Relaxed structures from a DFT study of MeOH adsorbed on hydroxylated monoclinic HfO2(-111), with 2.3 terminal OH, 2.3 bridging OH and 2.3 H2O per nm²

They can include metastable forms and reference structures, such as a clean host or a free molecule. Learned potentials proposed many of the starting structures, and made any amorphous part.

A slab (CH28Hf36O85), relaxed in r2SCAN+rVV10 with the first 54 atoms held:
150
Lattice="11.8704 0 0 -4.9449 11.0328 0 0 0 28" pbc="T T F"
H 5.781 0.335 5.001
H 0.175 4.016 5.002
H 6.436 7.677 5
H 2.74 1.61 5.149
H 3.403 8.965 5.148
O 3.085 2.509 5.249
H 2.27 3.106 5.204
H 9.008 5.277 5.155
O -2.521 6.178 5.25
H 8.532 6.772 5.204
O 3.746 9.864 5.249
H 2.93 10.46 5.204
O 6.57 0.337 5.549
O 0.965 4.016 5.55
O 7.226 7.679 5.548
H 7.351 2.435 5.778
H 1.745 6.111 5.779
H -3.86 9.795 5.774
O 7.866 3.129 6.224
O 2.26 6.805 6.224
O -3.345 10.486 6.223
O 10.631 0.476 6.784
O 5.026 4.154 6.785
O -0.58 7.831 6.784
O 4.208 0.469 6.934
O -1.397 4.146 6.936
O 4.867 7.824 6.936
Hf 9.511 2.274 7.338
Hf 3.906 5.952 7.338
Hf -1.699 9.63 7.337
Hf 3.778 2.548 7.42
Hf -1.828 6.225 7.42
Hf 4.438 9.903 7.42
O 8.237 0.675 7.487
O 2.632 4.353 7.487
O -2.974 8.031 7.483
Hf 6.253 0.118 7.598
O 1.75 1.951 7.561
Hf 0.649 3.796 7.598
O 8.016 5.628 7.565
Hf 6.913 7.473 7.598
O 2.41 9.307 7.561
Hf 0.501 0.396 7.899
Hf 6.766 4.074 7.9
Hf 1.161 7.751 7.899
O 5.815 2.093 8.199
O 0.21 5.771 8.199
O 6.476 9.449 8.198
O -0.583 2.231 8.48
O 5.682 5.909 8.48
O 0.077 9.586 8.479
O 8.479 3.11 8.806
O 2.873 6.789 8.806
O -2.731 10.466 8.805
O 3.741 2.849 9.459
O -1.867 6.519 9.457
O 4.397 10.205 9.459
O 6.62 0.162 9.841
O 1.013 3.841 9.843
O 7.277 7.516 9.835
O 0.203 0.295 10.023
O 6.47 3.968 10.022
O 0.865 7.646 10.021
Hf 5.464 1.995 10.36
Hf -0.142 5.669 10.357
Hf 6.121 9.351 10.356
O 4.209 0.412 10.603
Hf -0.267 2.296 10.645
O -1.398 4.09 10.613
Hf 5.998 5.968 10.613
O 4.863 7.768 10.6
Hf 0.396 9.647 10.617
O 9.646 1.683 10.822
Hf 8.516 3.484 10.815
O 4.039 5.359 10.815
Hf 2.903 7.161 10.809
O -1.563 9.038 10.806
Hf -2.701 10.842 10.805
Hf 8.392 0.1 11.04
Hf 2.788 3.775 11.039
Hf -2.819 7.462 11.027
O 1.778 1.805 11.385
O 8.034 5.481 11.391
O 2.43 9.156 11.395
O 7.238 1.943 11.576
O 1.623 5.614 11.58
O -3.98 9.299 11.561
O 4.513 2.915 11.941
O -1.087 6.609 11.935
O 5.168 10.274 11.937
O 6.01 6.325 12.624
O 0.411 9.991 12.632
O -0.245 2.629 12.662
O 3.221 7.217 12.942
O -2.366 10.887 12.935
O 8.854 3.561 12.976
O 2.438 3.675 13.187
O -3.175 7.372 13.157
O 3.079 11.021 13.186
Hf 1.486 1.688 13.51
Hf 7.733 5.388 13.508
Hf 2.142 9.052 13.524
Hf 7.61 1.968 13.799
O 6.497 3.822 13.835
Hf 1.982 5.635 13.8
Hf -3.617 9.319 13.794
O 0.243 0.122 13.855
O 5.625 1.41 13.927
O -0.011 5.085 13.935
O 0.897 7.491 13.88
O 6.27 8.756 13.902
Hf 4.476 3.221 13.973
Hf -1.134 6.923 13.952
Hf 5.13 10.572 13.965
Hf 4.986 7.178 14.095
Hf -0.606 10.858 14.099
Hf -1.273 3.493 14.189
O 9.65 1.575 14.443
O 4.023 5.3 14.485
O -1.572 8.976 14.493
O 3.236 1.617 14.628
O 9.452 5.391 14.629
O 3.88 8.975 14.64
O 0.468 2.592 15.179
O 6.641 6.332 15.199
O 1.047 10.002 15.204
H 0.979 3.282 15.632
H 7.156 7.049 15.613
H 1.57 10.689 15.648
O -3.942 9.027 15.844
O 7.316 1.819 15.855
O 1.666 5.392 15.865
H 11.18 0.459 16.187
H 6.007 2.707 16.189
O 5.175 3.284 16.151
H 5.502 4.193 16.225
H 0.386 6.31 16.179
O -0.464 6.865 16.176
H 6.634 9.982 16.192
O 5.843 10.607 16.154
H -2.01 4.751 16.333
H -0.167 7.775 16.319
H 8.124 1.877 16.374
O -1.7 3.828 16.428
H 2.476 5.423 16.383
H -3.14 9.037 16.373
C -0.925 3.631 17.617
H -0.019 4.239 17.589
H -0.657 2.579 17.654
H -1.527 3.888 18.489

A slab (CH28Hf36O85), relaxed in r2SCAN+rVV10 with the first 54 atoms held:
150
Lattice="11.8704 0 0 -4.9449 11.0328 0 0 0 28" pbc="T T F"
H 5.781 0.335 5.001
H 0.175 4.016 5.002
H 6.436 7.677 5
H 2.74 1.61 5.149
H 3.403 8.965 5.148
O 3.085 2.509 5.249
H 2.27 3.106 5.204
H 9.008 5.277 5.155
O -2.521 6.178 5.25
H 8.532 6.772 5.204
O 3.746 9.864 5.249
H 2.93 10.46 5.204
O 6.57 0.337 5.549
O 0.965 4.016 5.55
O 7.226 7.679 5.548
H 7.351 2.435 5.778
H 1.745 6.111 5.779
H -3.86 9.795 5.774
O 7.866 3.129 6.224
O 2.26 6.805 6.224
O -3.345 10.486 6.223
O 10.631 0.476 6.784
O 5.026 4.154 6.785
O -0.58 7.831 6.784
O 4.208 0.469 6.934
O -1.397 4.146 6.936
O 4.867 7.824 6.936
Hf 9.511 2.274 7.338
Hf 3.906 5.952 7.338
Hf -1.699 9.63 7.337
Hf 3.778 2.548 7.42
Hf -1.828 6.225 7.42
Hf 4.438 9.903 7.42
O 8.237 0.675 7.487
O 2.632 4.353 7.487
O -2.974 8.031 7.483
Hf 6.253 0.118 7.598
O 1.75 1.951 7.561
Hf 0.649 3.796 7.598
O 8.016 5.628 7.565
Hf 6.913 7.473 7.598
O 2.41 9.307 7.561
Hf 0.501 0.396 7.899
Hf 6.766 4.074 7.9
Hf 1.161 7.751 7.899
O 5.815 2.093 8.199
O 0.21 5.771 8.199
O 6.476 9.449 8.198
O -0.583 2.231 8.48
O 5.682 5.909 8.48
O 0.077 9.586 8.479
O 8.479 3.11 8.806
O 2.873 6.789 8.806
O -2.731 10.466 8.805
O 3.737 2.854 9.457
O -1.857 6.536 9.463
O 4.401 10.206 9.454
O 6.619 0.163 9.833
O 1.018 3.85 9.843
O 7.281 7.518 9.845
O 0.202 0.29 10.019
O 6.466 3.976 10.025
O 0.866 7.644 10.025
Hf 5.463 1.994 10.352
Hf -0.142 5.673 10.359
Hf 6.125 9.349 10.356
O 4.202 0.411 10.586
Hf -0.267 2.296 10.613
O -1.401 4.091 10.576
O 4.864 7.769 10.594
Hf 0.396 9.648 10.614
Hf 5.997 5.979 10.654
O 9.653 1.687 10.826
Hf 8.507 3.494 10.805
O 4.037 5.362 10.829
Hf 2.914 7.169 10.813
O -1.557 9.03 10.829
Hf -2.7 10.834 10.805
Hf 8.393 0.109 11.027
Hf 2.786 3.777 11.038
Hf -2.819 7.451 11.045
O 1.768 1.799 11.379
O 8.041 5.491 11.385
O 2.433 9.165 11.384
O 7.23 1.948 11.558
O 1.632 5.625 11.598
O -3.977 9.29 11.573
O 4.495 2.904 11.932
O 5.166 10.264 11.931
O -1.093 6.551 11.963
O -0.225 2.704 12.625
O 0.421 10.028 12.62
O 6.022 6.337 12.666
O 8.851 3.555 12.93
O -2.364 10.903 12.934
O 3.259 7.256 12.97
O 8.035 0.029 13.16
O 2.397 3.662 13.188
O -3.158 7.367 13.192
Hf 1.493 1.692 13.496
Hf 7.745 5.387 13.51
Hf 2.146 9.079 13.504
O 0.228 0.142 13.762
Hf 7.595 1.983 13.792
O 6.504 3.811 13.822
Hf 2.023 5.67 13.77
O 0.895 7.507 13.789
Hf -3.613 9.328 13.803
O 5.616 1.407 13.92
Hf 4.471 3.222 13.953
Hf -1.117 6.91 13.986
O 6.276 8.777 13.987
Hf 5.132 10.611 13.95
Hf -1.272 3.512 14.094
O 0.073 5.086 14.092
Hf -0.609 10.864 14.093
Hf 4.989 7.211 14.22
O 4.029 5.229 14.36
O 9.637 1.647 14.461
O -1.562 8.982 14.471
O 3.21 1.624 14.643
O -2.362 5.308 14.622
O 3.876 9.072 14.602
O 0.33 2.517 15.216
O 6.737 6.283 15.177
O 1.04 10 15.202
H 1.556 10.705 15.631
H 7.242 6.907 15.716
O 7.285 1.756 15.847
H 0.871 3.074 15.783
O 1.946 6.019 15.927
O -3.882 9.265 15.87
H 11.15 0.647 16.114
O 5.157 3.299 16.144
O 5.87 10.769 16.121
H 5.973 2.712 16.194
H 5.486 4.206 16.229
H 0.474 6.644 16.19
O -0.425 7.098 16.155
H -0.218 8.044 16.198
H 6.697 10.191 16.175
H 3.35 6.678 16.283
H 8.086 1.758 16.378
O 4.304 7.006 16.355
H -3.076 9.282 16.392
H 2.142 5.236 16.452
H 3.795 8.902 17.062
C 4.401 8.041 17.343
H 5.445 8.347 17.397
H 4.09 7.644 18.311

A slab (CH28Hf36O85), relaxed in r2SCAN+rVV10 with the first 54 atoms held:
150
Lattice="11.8704 0 0 -4.9449 11.0328 0 0 0 28" pbc="T T F"
H 5.781 0.335 5.001
H 0.175 4.016 5.002
H 6.436 7.677 5
H 2.74 1.61 5.149
H 3.403 8.965 5.148
O 3.085 2.509 5.249
H 2.27 3.106 5.204
H 9.008 5.277 5.155
O -2.521 6.178 5.25
H 8.532 6.772 5.204
O 3.746 9.864 5.249
H 2.93 10.46 5.204
O 6.57 0.337 5.549
O 0.965 4.016 5.55
O 7.226 7.679 5.548
H 7.351 2.435 5.778
H 1.745 6.111 5.779
H -3.86 9.795 5.774
O 7.866 3.129 6.224
O 2.26 6.805 6.224
O -3.345 10.486 6.223
O 10.631 0.476 6.784
O 5.026 4.154 6.785
O -0.58 7.831 6.784
O 4.208 0.469 6.934
O -1.397 4.146 6.936
O 4.867 7.824 6.936
Hf 9.511 2.274 7.338
Hf 3.906 5.952 7.338
Hf -1.699 9.63 7.337
Hf 3.778 2.548 7.42
Hf -1.828 6.225 7.42
Hf 4.438 9.903 7.42
O 8.237 0.675 7.487
O 2.632 4.353 7.487
O -2.974 8.031 7.483
Hf 6.253 0.118 7.598
O 1.75 1.951 7.561
Hf 0.649 3.796 7.598
O 8.016 5.628 7.565
Hf 6.913 7.473 7.598
O 2.41 9.307 7.561
Hf 0.501 0.396 7.899
Hf 6.766 4.074 7.9
Hf 1.161 7.751 7.899
O 5.815 2.093 8.199
O 0.21 5.771 8.199
O 6.476 9.449 8.198
O -0.583 2.231 8.48
O 5.682 5.909 8.48
O 0.077 9.586 8.479
O 8.479 3.11 8.806
O 2.873 6.789 8.806
O -2.731 10.466 8.805
O 3.741 2.848 9.459
O -1.867 6.518 9.457
O 4.397 10.204 9.459
O 6.62 0.162 9.841
O 1.013 3.84 9.843
O 7.277 7.516 9.835
O 0.203 0.295 10.023
O 6.47 3.968 10.022
O 0.864 7.645 10.021
Hf 5.464 1.994 10.36
Hf -0.142 5.668 10.357
Hf 6.121 9.351 10.356
O 4.209 0.412 10.604
Hf -0.267 2.295 10.645
O -1.398 4.09 10.614
Hf 5.998 5.968 10.613
O 4.863 7.768 10.601
Hf 0.395 9.646 10.617
O 9.646 1.682 10.822
Hf 8.515 3.483 10.815
O 4.039 5.359 10.814
Hf 2.903 7.161 10.809
O -1.563 9.037 10.805
Hf -2.701 10.841 10.805
Hf 8.391 0.099 11.04
Hf 2.788 3.775 11.039
Hf -2.82 7.461 11.027
O 1.778 1.805 11.386
O 8.034 5.48 11.391
O 2.43 9.155 11.396
O 7.238 1.942 11.576
O 1.623 5.614 11.581
O -3.98 9.298 11.562
O 4.513 2.916 11.941
O -1.086 6.609 11.935
O 5.168 10.274 11.937
O 6.009 6.324 12.625
O 0.41 9.988 12.633
O -0.246 2.627 12.662
O 3.22 7.216 12.942
O -2.366 10.886 12.935
O 8.853 3.559 12.976
O 2.438 3.673 13.187
O -3.176 7.371 13.157
O 3.078 11.02 13.186
Hf 1.485 1.687 13.51
Hf 7.732 5.387 13.508
Hf 2.142 9.051 13.524
Hf 7.61 1.967 13.799
O 6.497 3.821 13.836
Hf 1.981 5.634 13.8
Hf -3.618 9.318 13.793
O 0.243 0.12 13.857
O 5.625 1.409 13.925
O -0.012 5.084 13.932
O 0.897 7.489 13.883
O 6.269 8.755 13.901
Hf 4.476 3.22 13.973
Hf -1.135 6.921 13.952
Hf 5.129 10.571 13.965
Hf 4.985 7.176 14.095
Hf -0.607 10.857 14.099
Hf -1.275 3.492 14.189
O 9.649 1.573 14.443
O 4.022 5.3 14.486
O -1.572 8.974 14.494
O 3.236 1.616 14.629
O 9.452 5.39 14.629
O 3.88 8.974 14.64
O 0.468 2.592 15.179
O 6.641 6.332 15.199
O 1.047 10.002 15.204
H 0.977 3.286 15.63
H 7.156 7.05 15.611
H 1.57 10.691 15.646
O -3.944 9.021 15.844
O 7.314 1.813 15.854
O 1.663 5.381 15.864
H 11.183 0.455 16.184
H 6.006 2.703 16.188
O 5.175 3.281 16.152
H 5.503 4.189 16.226
H 0.383 6.299 16.179
O -0.465 6.858 16.176
H 6.633 9.978 16.192
O 5.843 10.604 16.154
H -2.013 4.744 16.342
H -0.166 7.766 16.322
H 8.122 1.87 16.372
O -1.71 3.819 16.426
H 2.471 5.411 16.384
H -3.141 9.03 16.372
H -0.678 2.548 17.64
C -0.946 3.601 17.619
H -0.039 4.208 17.61
H -1.556 3.843 18.49

A slab (CH28Hf36O85), relaxed in r2SCAN+rVV10 with the first 54 atoms held:
150
Lattice="11.8704 0 0 -4.9449 11.0328 0 0 0 28" pbc="T T F"
H 5.781 0.335 5.001
H 0.175 4.016 5.002
H 6.436 7.677 5
H 2.74 1.61 5.149
H 3.403 8.965 5.148
O 3.085 2.509 5.249
H 2.27 3.106 5.204
H 9.008 5.277 5.155
O -2.521 6.178 5.25
H 8.532 6.772 5.204
O 3.746 9.864 5.249
H 2.93 10.46 5.204
O 6.57 0.337 5.549
O 0.965 4.016 5.55
O 7.226 7.679 5.548
H 7.351 2.435 5.778
H 1.745 6.111 5.779
H -3.86 9.795 5.774
O 7.866 3.129 6.224
O 2.26 6.805 6.224
O -3.345 10.486 6.223
O 10.631 0.476 6.784
O 5.026 4.154 6.785
O -0.58 7.831 6.784
O 4.208 0.469 6.934
O -1.397 4.146 6.936
O 4.867 7.824 6.936
Hf 9.511 2.274 7.338
Hf 3.906 5.952 7.338
Hf -1.699 9.63 7.337
Hf 3.778 2.548 7.42
Hf -1.828 6.225 7.42
Hf 4.438 9.903 7.42
O 8.237 0.675 7.487
O 2.632 4.353 7.487
O -2.974 8.031 7.483
Hf 6.253 0.118 7.598
O 1.75 1.951 7.561
Hf 0.649 3.796 7.598
O 8.016 5.628 7.565
Hf 6.913 7.473 7.598
O 2.41 9.307 7.561
Hf 0.501 0.396 7.899
Hf 6.766 4.074 7.9
Hf 1.161 7.751 7.899
O 5.815 2.093 8.199
O 0.21 5.771 8.199
O 6.476 9.449 8.198
O -0.583 2.231 8.48
O 5.682 5.909 8.48
O 0.077 9.586 8.479
O 8.479 3.11 8.806
O 2.873 6.789 8.806
O -2.731 10.466 8.805
O 3.738 2.849 9.466
O -1.867 6.521 9.46
O 4.396 10.197 9.459
O 6.617 0.164 9.841
O 1.016 3.839 9.842
O 7.277 7.513 9.839
O 0.207 0.293 10.022
O 6.471 3.97 10.022
O 0.864 7.645 10.022
Hf 5.456 2 10.372
Hf -0.141 5.669 10.362
Hf 6.119 9.349 10.359
O 4.205 0.415 10.61
Hf -0.263 2.294 10.617
O -1.399 4.091 10.609
Hf 6 5.968 10.619
O 4.867 7.769 10.623
Hf 0.396 9.647 10.615
O 9.646 1.684 10.809
Hf 8.51 3.482 10.809
O 4.039 5.363 10.807
Hf 2.9 7.16 10.811
O -1.565 9.036 10.808
Hf -2.7 10.841 10.807
Hf 8.391 0.103 11.038
Hf -2.815 7.452 11.036
Hf 2.794 3.779 11.054
O 1.772 1.807 11.402
O 8.036 5.478 11.4
O 2.431 9.158 11.397
O 7.232 1.941 11.579
O 1.627 5.612 11.579
O -3.979 9.288 11.569
O -1.091 6.601 11.943
O 5.178 10.295 11.935
O 4.524 2.944 11.958
O -0.252 2.642 12.631
O 6.011 6.286 12.64
O 0.405 9.989 12.625
O 8.824 3.542 12.945
O 3.221 7.214 12.945
O -2.386 10.885 12.931
O 2.436 3.679 13.21
O -3.176 7.346 13.184
O 3.093 11.029 13.179
Hf 1.478 1.695 13.524
Hf 7.751 5.37 13.524
Hf 2.13 9.059 13.527
Hf 7.587 1.956 13.814
Hf 1.988 5.642 13.819
Hf -3.621 9.318 13.782
O 0.237 0.134 13.882
O 5.601 1.41 13.88
O 0.003 5.09 13.917
O 0.892 7.494 13.867
O 6.256 8.768 13.868
Hf 4.475 3.225 14.023
O 6.519 3.818 13.97
Hf -1.136 6.902 13.977
Hf 5.125 10.579 13.968
Hf -1.274 3.497 14.098
Hf 4.979 7.183 14.084
Hf -0.618 10.853 14.092
O 9.638 1.623 14.483
O 4.045 5.307 14.506
O -1.585 8.975 14.48
O 3.209 1.602 14.617
O 9.485 5.3 14.642
O 3.879 8.982 14.63
O 0.38 2.65 15.199
O 6.695 6.427 15.201
O 1.042 10.02 15.185
H 7.197 7.204 15.538
H 0.897 3.345 15.643
H 1.559 10.745 15.595
O 7.265 1.491 15.823
O -3.973 8.961 15.824
O 1.666 5.404 15.863
H 5.808 2.373 16.206
O 5.027 2.985 16.178
H 0.356 6.325 16.207
O -0.455 6.926 16.162
H 6.595 9.949 16.198
O 5.811 10.577 16.157
H 11.142 0.426 16.259
H -0.103 7.822 16.27
H 8.057 1.453 16.366
H 2.455 5.412 16.413
H -3.179 8.946 16.368
H 6.278 5.582 16.576
H 5.346 3.807 16.656
H 7.873 4.019 17.176
O 6.066 5.049 17.379
C 7.311 4.607 17.912
H 7.927 5.455 18.225
H 7.1 3.983 18.779
